Relaxed structures: P-6m2 MoC(10-11) on Fm-3m Cu(111)

6 cells of MoC(10-11) on 12 of Cu(111), with [10-1-2] along [01-1]; the film is strained by +0.2% and +0.1% in the plane and −0.1% along its normal. The learned potential PET-MAD placed the film on the substrate, for up to three pairs of terminations. DFT then relaxed up to 6 Å on each side of the interface, with the rest of the substrate held and the rest of the film rigid, and the same atoms of each slab alone.

The interface (42 C, 72 Cu and 42 Mo atoms), relaxed in r2SCAN+rVV10:
156
Lattice="-3.7859 -6.5574 0 7.5718 -4.3716 0 0 0 38.4" pbc="T T F"
Cu 1.262 -8.019 7.321
Cu 3.787 -8.019 7.321
Cu -2.523 -5.834 7.321
Cu 0.001 -5.834 7.321
Cu 2.524 -5.834 7.321
Cu 5.048 -5.834 7.321
Cu -1.261 -3.648 7.321
Cu 1.262 -3.648 7.321
Cu 3.786 -3.648 7.321
Cu 6.31 -3.648 7.321
Cu 0.001 -1.462 7.321
Cu 2.525 -1.462 7.321
Cu 3.786 -9.477 9.349
Cu 0 -7.291 9.349
Cu 2.524 -7.291 9.349
Cu 5.048 -7.291 9.349
Cu -1.262 -5.106 9.349
Cu 1.262 -5.106 9.349
Cu 3.786 -5.106 9.349
Cu 6.31 -5.106 9.349
Cu 0 -2.92 9.349
Cu 2.524 -2.92 9.349
Cu 5.048 -2.92 9.349
Cu 1.262 -0.734 9.349
Cu 0.005 -8.741 11.381
Cu 2.529 -8.741 11.381
Cu -3.781 -6.555 11.381
Cu -1.257 -6.555 11.381
Cu 1.267 -6.555 11.381
Cu 3.791 -6.555 11.381
Cu -2.519 -4.369 11.381
Cu 0.005 -4.369 11.381
Cu 2.529 -4.369 11.381
Cu 5.053 -4.369 11.381
Cu -1.257 -2.184 11.381
Cu 1.267 -2.184 11.381
Cu 2.536 -10.19 13.42
Cu 1.28 -8.014 13.413
Cu 3.791 -8.03 13.412
Cu -2.51 -5.81 13.438
Cu 0.009 -5.83 13.433
Cu 2.539 -5.825 13.435
Cu 5.051 -5.819 13.419
Cu -1.244 -3.653 13.417
Cu 1.292 -3.628 13.412
Cu 0.02 -1.452 13.404
Cu 2.534 -1.463 13.446
Cu 3.789 -3.653 13.453
Cu 0.012 -7.311 15.446
Cu 2.55 -7.266 15.447
Cu 5.01 -7.297 15.409
Cu 6.34 -5.067 15.402
Cu 1.252 -5.021 15.44
Cu 0.007 -2.915 15.417
Cu 3.753 -9.471 15.537
Cu -2.534 -7.223 15.475
Cu -1.24 -5.074 15.522
Cu 5.013 -2.9 15.468
Cu 3.778 -5.117 15.561
Cu 2.526 -2.888 15.552
Cu 6.271 -6.557 17.28
Cu 1.294 -6.454 17.32
Cu 5.198 -4.381 17.436
Cu 1.133 -2.075 17.442
Cu 5.043 -8.704 17.492
Cu 2.374 -8.632 17.49
Cu -1.137 -6.624 17.479
Cu 2.491 -4.386 17.601
Cu 3.703 -2.296 17.808
Cu 3.858 -10.784 17.875
Cu 3.841 -6.545 17.894
Cu -0.058 -4.289 17.886
Mo 3.536 -8.525 19.743
Mo 0.974 -7.054 19.701
Mo -1.59 -5.568 19.74
Mo 4.114 -4.455 19.737
Mo 1.644 -3.034 19.741
Mo -0.919 -1.596 19.689
C 3.936 -10.659 19.994
C 1.445 -9.127 20.006
C -1.061 -7.682 19.999
C 4.557 -6.6 19.955
C 2.081 -5.13 20.029
C -0.434 -3.726 19.96
Mo 5.607 -7.766 21.528
Mo 3.08 -6.307 21.539
Mo 0.561 -4.855 21.541
Mo 6.235 -3.766 21.54
Mo 1.186 -0.851 21.541
Mo 3.72 -2.291 21.553
C 6.681 -5.905 21.834
C 3.534 -8.449 21.858
C 1.015 -6.978 21.854
C -1.52 -5.532 21.857
C 4.163 -4.432 21.861
C 1.643 -2.979 21.863
Mo 4.549 -9.598 23.427
Mo 2.027 -8.139 23.427
Mo -0.498 -6.682 23.427
Mo 5.18 -5.593 23.423
Mo 2.658 -4.131 23.43
Mo 0.13 -2.678 23.423
C 5.637 -7.714 23.72
C 3.115 -6.255 23.726
C 0.59 -4.797 23.727
C 6.269 -3.708 23.725
C 3.748 -2.244 23.727
C 1.218 -0.792 23.725
Mo 4.128 -7.412 25.29
Mo 1.605 -5.955 25.29
Mo 7.283 -4.862 25.29
Mo -0.919 -4.497 25.29
Mo 4.759 -3.404 25.29
Mo 2.236 -1.947 25.29
C 4.585 -9.537 25.607
C 2.061 -8.08 25.607
C -0.463 -6.623 25.607
C 5.216 -5.53 25.607
C 2.692 -4.073 25.607
C 0.168 -2.616 25.607
Mo 3.085 -9.218 27.156
Mo 0.561 -7.761 27.156
Mo 6.24 -6.668 27.156
Mo -1.963 -6.304 27.156
Mo 3.716 -5.211 27.156
Mo 1.192 -3.754 27.156
C 4.179 -7.326 27.469
C 1.655 -5.869 27.469
C 7.334 -4.776 27.469
C -0.869 -4.411 27.469
C 4.81 -3.318 27.469
C 2.286 -1.861 27.469
Mo 5.191 -8.484 29.045
Mo 2.668 -7.027 29.045
Mo 0.144 -5.57 29.045
Mo 5.822 -4.477 29.045
Mo 3.299 -3.02 29.045
Mo 0.775 -1.562 29.045
C 3.121 -9.16 29.326
C 0.597 -7.702 29.326
C 6.276 -6.61 29.326
C -1.927 -6.245 29.326
C 3.752 -5.152 29.326
C 1.228 -3.695 29.326
Mo 4.118 -10.343 30.89
Mo 1.594 -8.886 30.89
Mo -0.93 -7.428 30.89
Mo 4.749 -6.335 30.89
Mo 2.225 -4.878 30.89
Mo -0.299 -3.421 30.89
C 5.244 -8.386 31.129
C 2.72 -6.929 31.129
C 0.196 -5.472 31.129
C 5.875 -4.379 31.129
C 3.351 -2.922 31.129
C 0.827 -1.465 31.129

The strained slab of P-6m2 MoC(10-11) alone (42 C and 42 Mo atoms), relaxed in r2SCAN+rVV10:
84
Lattice="-3.7859 -6.5574 0 7.5718 -4.3716 0 0 0 25.6" pbc="T T F"
Mo 3.524 -8.456 7.081
Mo 1 -6.998 7.081
Mo 6.679 -5.906 7.081
Mo -1.524 -5.541 7.081
Mo 4.155 -4.449 7.081
Mo 1.631 -2.991 7.081
C 4.001 -10.544 7.328
C 1.477 -9.087 7.328
C -1.047 -7.63 7.328
C 4.632 -6.537 7.328
C 2.108 -5.08 7.328
C -0.416 -3.623 7.328
Mo 5.633 -7.717 8.888
Mo 3.109 -6.26 8.888
Mo 0.585 -4.803 8.888
Mo 6.264 -3.71 8.888
Mo 3.74 -2.253 8.888
Mo 1.216 -0.796 8.888
C 3.562 -8.391 9.158
C 1.038 -6.934 9.158
C 6.717 -5.841 9.158
C -1.486 -5.476 9.158
C 4.193 -4.383 9.158
C 1.669 -2.926 9.158
Mo 4.574 -9.552 10.756
Mo 2.05 -8.095 10.756
Mo -0.474 -6.637 10.756
Mo 5.205 -5.544 10.756
Mo 2.681 -4.087 10.756
Mo 0.157 -2.63 10.756
C 5.663 -7.665 11.057
C 3.139 -6.208 11.057
C 0.615 -4.751 11.057
C 6.294 -3.658 11.057
C 3.77 -2.2 11.057
C 1.246 -0.743 11.057
Mo 4.148 -7.376 12.627
Mo 1.624 -5.919 12.627
Mo 7.303 -4.826 12.627
Mo -0.9 -4.462 12.627
Mo 4.779 -3.369 12.627
Mo 2.255 -1.911 12.627
C 4.604 -9.501 12.944
C 2.08 -8.044 12.944
C -0.444 -6.587 12.944
C 5.235 -5.494 12.944
C 2.711 -4.037 12.944
C 0.187 -2.58 12.944
Mo 3.104 -9.182 14.493
Mo 0.58 -7.725 14.493
Mo 6.259 -6.632 14.493
Mo -1.944 -6.268 14.493
Mo 3.735 -5.175 14.493
Mo 1.211 -3.718 14.493
C 4.198 -7.29 14.806
C 1.674 -5.833 14.806
C 7.353 -4.74 14.806
C -0.85 -4.375 14.806
C 4.829 -3.283 14.806
C 2.305 -1.825 14.806
Mo 5.211 -8.448 16.383
Mo 2.687 -6.991 16.383
Mo 0.163 -5.534 16.383
Mo 5.842 -4.441 16.383
Mo 3.318 -2.984 16.383
Mo 0.794 -1.526 16.383
C 3.14 -9.124 16.663
C 0.617 -7.667 16.663
C 6.295 -6.574 16.663
C -1.907 -6.209 16.663
C 3.771 -5.116 16.663
C 1.247 -3.659 16.663
Mo 4.138 -10.307 18.227
Mo 1.614 -8.85 18.227
Mo -0.91 -7.393 18.227
Mo 4.769 -6.3 18.227
Mo 2.245 -4.842 18.227
Mo -0.279 -3.385 18.227
C 5.263 -8.351 18.466
C 2.739 -6.893 18.466
C 0.215 -5.436 18.466
C 5.894 -4.343 18.466
C 3.37 -2.886 18.466
C 0.846 -1.429 18.466
